Relaxed surfaces of CoGeGa (P4/nmm)

Miller indices refer to the conventional cell with roughly a = 3.9 Å, c = 5.5 Å. A slab's termination, or an adsorbate's site, needn't be the most stable one. Unless it was free, the lattice is the bulk crystal's, which may come from another functional.

A (001) slab (4 Co, 4 Ga and 4 Ge atoms), relaxed in RPBE:
12
Lattice="4.027 0 0 0 4.027 0 0 0 22.7113" pbc="T T F"
Ge 3.02 3.02 6.85
Ga 1.007 1.007 7.157
Co 3.02 1.007 8.609
Co 1.007 3.02 8.609
Ge 1.007 1.007 10.066
Ga 3.02 3.02 10.089
Ga 1.007 1.007 12.623
Ge 3.02 3.02 12.646
Co 3.02 1.007 14.103
Co 1.007 3.02 14.103
Ga 3.02 3.02 15.554
Ge 1.007 1.007 15.861

A (001) slab with C added as an adsorbate (1 C, 8 Co, 8 Ga and 8 Ge atoms, net moment 0.2 μB), relaxed in RPBE with the first 12 atoms held:
25
Lattice="4.027 4.027 0 -4.027 4.027 0 0 0 22.7113" pbc="T T F"
Ge -1.007 3.02 5.6
Ge 3.02 3.02 5.6
Ga 1.007 1.007 5.907
Ga 1.007 5.034 5.907
Co -1.007 1.007 7.359
Co -3.02 3.02 7.359
Co 1.007 3.02 7.359
Co -1.007 5.034 7.359
Ge 1.007 1.007 8.816
Ga -1.007 3.02 8.839
Ga 3.02 3.02 8.839
Ge 1.007 5.034 8.816
Ga -3.022 5.029 11.34
Ga 1.031 5.057 11.338
Ge -1.024 3.01 11.412
Ge 2.99 3.01 11.4
Co 0.994 3.029 12.822
Co -0.999 5.055 12.787
Co 3.057 4.961 12.932
Co 0.918 7.081 12.951
Ga -0.996 3.041 14.29
C 4.003 4.026 14.299
Ge 1.097 4.942 14.342
Ge -2.647 5.387 14.584
Ga -0.475 6.543 15.603

A (001) slab (8 Co, 8 Ga and 8 Ge atoms, net moment 0.3 μB), relaxed in RPBE with the first 12 atoms held:
24
Lattice="4.027 4.027 0 -4.027 4.027 0 0 0 22.7113" pbc="T T F"
Ge -1.007 3.02 5.6
Ge 3.02 3.02 5.6
Ga 1.007 1.007 5.907
Ga 1.007 5.034 5.907
Co -1.007 1.007 7.359
Co -3.02 3.02 7.359
Co 1.007 3.02 7.359
Co -1.007 5.034 7.359
Ge 1.007 1.007 8.816
Ga -1.007 3.02 8.839
Ga 3.02 3.02 8.839
Ge 1.007 5.034 8.816
Ga 0.991 1.006 11.343
Ga 1.009 5.034 11.341
Ge 3.014 3.031 11.448
Ge -1.015 3.015 11.45
Co -1.014 5.07 12.829
Co 1.033 3.019 12.857
Co 3.011 5.002 12.89
Co 0.965 7.044 12.859
Ga -1.013 3.036 14.287
Ge -3.016 5.033 14.386
Ge 0.985 5.035 14.39
Ga 3.003 3.009 15.235
